Relaxed structures: Pm-3m Ca3SnO(110) on Fm-3m LiI(110)

3 cells of Ca3SnO(110) on 4 of LiI(110), with [1-11] along [1-10]; the film is strained by +1.4% and +1.4% in the plane and −0.5% along its normal. The learned potential PET-MAD placed the film on the substrate, for up to three pairs of terminations. DFT then relaxed up to 6 Å on each side of the interface, with the rest of the substrate held and the rest of the film rigid, and the same atoms of each slab alone.

The interface (63 Ca, 36 I, 36 Li, 21 O and 21 Sn atoms), relaxed in r2SCAN+rVV10:
177
Lattice="8.443 0 0 0 11.9402 0 0 0 56" pbc="T T F"
I 0.007 2.985 6.586
I 4.229 2.985 6.586
I 0.007 8.955 6.586
I 4.229 8.955 6.586
Li 0.002 0.009 7.014
Li 4.223 0.009 7.014
Li 0.002 5.979 7.014
Li 4.223 5.979 7.014
Li 2.121 2.994 8.511
Li 6.342 2.994 8.511
Li 2.121 8.965 8.511
Li 6.342 8.965 8.511
I 2.113 0.003 8.795
I 6.335 0.003 8.795
I 2.113 5.973 8.795
I 6.335 5.973 8.795
I 4.22 2.979 10.839
I 8.441 2.979 10.839
I 4.22 8.949 10.839
I 8.441 8.949 10.839
Li 0.001 0.003 10.927
Li 4.222 0.003 10.927
Li 0.001 5.973 10.927
Li 4.222 5.973 10.927
I 2.111 0 12.925
I 6.332 0 12.925
Li 2.111 2.985 12.925
Li 6.332 2.985 12.925
I 2.111 5.97 12.925
I 6.332 5.97 12.925
Li 2.111 8.955 12.925
Li 6.332 8.955 12.925
Li 0 0 15.035
Li 4.221 0 15.035
I 0 2.985 15.035
I 4.221 2.985 15.035
Li 0 5.97 15.035
Li 4.221 5.97 15.035
I 0 8.955 15.035
I 4.221 8.955 15.035
I 2.111 0 17.146
I 6.332 0 17.146
Li 2.111 2.985 17.146
Li 6.332 2.985 17.146
I 2.111 5.97 17.146
I 6.332 5.97 17.146
Li 2.111 8.955 17.146
Li 6.332 8.955 17.146
Li 0.079 0.032 19.105
Li 4.091 11.905 19.124
Li 4.202 5.996 19.233
I 4.237 8.997 19.241
I 4.273 2.929 19.324
I 8.417 2.963 19.279
Li 0.002 6.001 19.335
I 8.352 9.028 19.342
Li 2.116 9.05 21.047
I 2.088 0.021 21.088
I 6.257 5.968 21.238
I 2.151 6.121 21.397
Li 2.243 3.035 21.484
Li 6.253 3.167 21.615
Li 6.58 8.549 22.381
Li 8.425 5.555 22.927
I 6.233 11.189 22.952
Li 3.727 0.23 23.18
I 0.071 2.884 23.444
I 4.264 2.873 23.685
I 7.745 7.443 24.612
I 2.01 10.666 24.693
Li 8.061 0.188 25.246
Li 2.338 3.943 25.374
Ca 7.501 3.722 26.454
Ca 1.981 7.744 26.458
Ca 4.732 11.493 26.489
Sn 7.311 0.872 27.807
Sn 1.697 4.846 27.817
Ca 7.301 6.916 27.828
O 3.337 0.699 27.912
Ca 4.55 2.784 27.932
O 6.119 4.699 27.891
O 0.518 8.692 27.935
Ca 1.724 10.791 27.936
Sn 4.517 8.803 27.968
Ca 1.7 1.859 29.295
Ca 4.519 5.843 29.291
Ca 7.326 9.819 29.335
Ca 7.344 3.888 29.651
Ca 1.714 7.823 29.663
Ca 4.508 11.77 29.673
Ca 7.421 0.806 31.203
O 0.364 2.812 31.194
Sn 4.563 2.821 31.205
Ca 1.808 4.775 31.216
O 3.17 6.768 31.234
Sn 7.391 6.795 31.21
Ca 4.621 8.738 31.215
Sn 1.726 10.802 31.228
O 6.001 10.778 31.232
Ca 1.775 1.808 32.891
Ca 7.404 3.798 32.891
Ca 4.59 5.788 32.891
Ca 1.775 7.779 32.891
Ca 7.404 9.768 32.891
Ca 4.59 11.758 32.891
O 3.183 0.813 34.583
Sn 7.404 0.813 34.583
Ca 4.59 2.803 34.583
Sn 1.775 4.793 34.583
O 5.997 4.793 34.583
Ca 7.404 6.783 34.583
O 0.368 8.774 34.583
Sn 4.59 8.774 34.583
Ca 1.775 10.764 34.583
Ca 1.775 1.808 36.275
Ca 7.404 3.798 36.275
Ca 4.59 5.788 36.275
Ca 1.775 7.779 36.275
Ca 7.404 9.768 36.275
Ca 4.59 11.758 36.275
Ca 7.404 0.813 37.967
O 0.368 2.803 37.967
Sn 4.59 2.803 37.967
Ca 1.775 4.793 37.967
O 3.183 6.783 37.967
Sn 7.404 6.783 37.967
Ca 4.59 8.774 37.967
Sn 1.775 10.764 37.967
O 5.997 10.764 37.967
Ca 1.775 1.808 39.659
Ca 7.404 3.798 39.659
Ca 4.59 5.788 39.659
Ca 1.775 7.779 39.659
Ca 7.404 9.768 39.659
Ca 4.59 11.758 39.659
O 3.183 0.813 41.351
Sn 7.404 0.813 41.351
Ca 4.59 2.803 41.351
Sn 1.775 4.793 41.351
O 5.997 4.793 41.351
Ca 7.404 6.783 41.351
O 0.368 8.774 41.351
Sn 4.59 8.774 41.351
Ca 1.775 10.764 41.351
Ca 1.775 1.808 43.043
Ca 7.404 3.798 43.043
Ca 4.59 5.788 43.043
Ca 1.775 7.779 43.043
Ca 7.404 9.768 43.043
Ca 4.59 11.758 43.043
Ca 7.441 0.789 44.721
O 0.37 2.803 44.692
Sn 4.555 2.825 44.703
Ca 1.812 4.769 44.721
O 3.184 6.783 44.692
Sn 7.369 6.805 44.703
Ca 4.627 8.749 44.721
Sn 1.74 10.785 44.703
O 5.998 10.763 44.692
Ca 7.341 3.844 46.264
Ca 1.712 7.824 46.264
Ca 4.527 11.804 46.264
Ca 1.703 1.861 46.639
Ca 4.518 5.841 46.639
Ca 7.332 9.822 46.639
O 3.355 0.688 48.08
Sn 7.341 0.857 48.054
Ca 4.539 2.841 48.104
O 6.169 4.668 48.08
Sn 1.712 4.837 48.054
Ca 7.354 6.821 48.104
O 0.541 8.648 48.08
Sn 4.526 8.817 48.054
Ca 1.725 10.801 48.104
Ca 7.679 3.603 49.43
Ca 2.05 7.583 49.43
Ca 4.864 11.563 49.43

The strained slab of Pm-3m Ca3SnO(110) alone (63 Ca, 21 O and 21 Sn atoms), relaxed in r2SCAN+rVV10:
105
Lattice="8.443 0 0 0 11.9402 0 0 0 36" pbc="T T F"
Ca 7.67 3.649 6.547
Ca 2.04 7.631 6.548
Ca 4.855 11.611 6.548
O 3.357 0.728 7.9
Sn 7.339 0.898 7.919
Ca 4.534 2.885 7.884
O 6.172 4.707 7.9
Sn 1.71 4.879 7.919
Ca 7.347 6.861 7.885
O 0.542 8.688 7.901
Sn 4.524 8.859 7.919
Ca 1.721 10.843 7.885
Ca 1.707 1.897 9.337
Ca 4.519 5.878 9.342
Ca 7.335 9.856 9.335
Ca 7.33 3.889 9.703
Ca 1.701 7.87 9.703
Ca 4.517 11.851 9.702
Sn 4.541 2.877 11.241
Sn 7.354 6.857 11.241
Sn 1.727 10.837 11.241
Ca 7.421 0.841 11.251
O 0.354 2.852 11.266
Ca 1.791 4.821 11.251
O 3.168 6.831 11.265
Ca 4.606 8.804 11.251
O 5.982 10.813 11.266
Ca 1.764 1.855 12.925
Ca 7.393 3.845 12.925
Ca 4.578 5.835 12.925
Ca 1.764 7.825 12.925
Ca 7.393 9.816 12.925
Ca 4.578 11.806 12.925
O 3.171 0.86 14.617
Sn 7.393 0.86 14.617
Ca 4.578 2.85 14.617
Sn 1.764 4.84 14.617
O 5.985 4.84 14.617
Ca 7.393 6.83 14.617
O 0.357 8.82 14.617
Sn 4.578 8.82 14.617
Ca 1.764 10.81 14.617
Ca 1.764 1.855 16.309
Ca 7.393 3.845 16.309
Ca 4.578 5.835 16.309
Ca 1.764 7.825 16.309
Ca 7.393 9.816 16.309
Ca 4.578 11.806 16.309
Ca 7.393 0.86 18.001
O 0.357 2.85 18.001
Sn 4.578 2.85 18.001
Ca 1.764 4.84 18.001
O 3.171 6.83 18.001
Sn 7.393 6.83 18.001
Ca 4.578 8.82 18.001
Sn 1.764 10.81 18.001
O 5.985 10.81 18.001
Ca 1.764 1.855 19.693
Ca 7.393 3.845 19.693
Ca 4.578 5.835 19.693
Ca 1.764 7.825 19.693
Ca 7.393 9.816 19.693
Ca 4.578 11.806 19.693
O 3.171 0.86 21.385
Sn 7.393 0.86 21.385
Ca 4.578 2.85 21.385
Sn 1.764 4.84 21.385
O 5.985 4.84 21.385
Ca 7.393 6.83 21.385
O 0.357 8.82 21.385
Sn 4.578 8.82 21.385
Ca 1.764 10.81 21.385
Ca 1.764 1.855 23.077
Ca 7.393 3.845 23.077
Ca 4.578 5.835 23.077
Ca 1.764 7.825 23.077
Ca 7.393 9.816 23.077
Ca 4.578 11.806 23.077
O 0.358 2.85 24.726
Sn 4.543 2.872 24.737
O 3.172 6.83 24.726
Sn 7.358 6.852 24.737
Sn 1.729 10.832 24.737
O 5.987 10.81 24.726
Ca 7.429 0.836 24.755
Ca 1.801 4.816 24.755
Ca 4.615 8.796 24.755
Ca 7.329 3.891 26.299
Ca 1.701 7.871 26.299
Ca 4.515 11.851 26.299
Ca 1.692 1.908 26.672
Ca 4.506 5.888 26.672
Ca 7.32 9.868 26.672
O 3.344 0.735 28.114
Sn 7.329 0.904 28.088
Ca 4.528 2.888 28.138
O 6.158 4.715 28.114
Sn 1.7 4.884 28.088
Ca 7.342 6.868 28.138
O 0.529 8.695 28.114
Sn 4.515 8.864 28.088
Ca 1.714 10.848 28.138
Ca 7.667 3.65 29.464
Ca 2.038 7.63 29.464
Ca 4.853 11.61 29.464
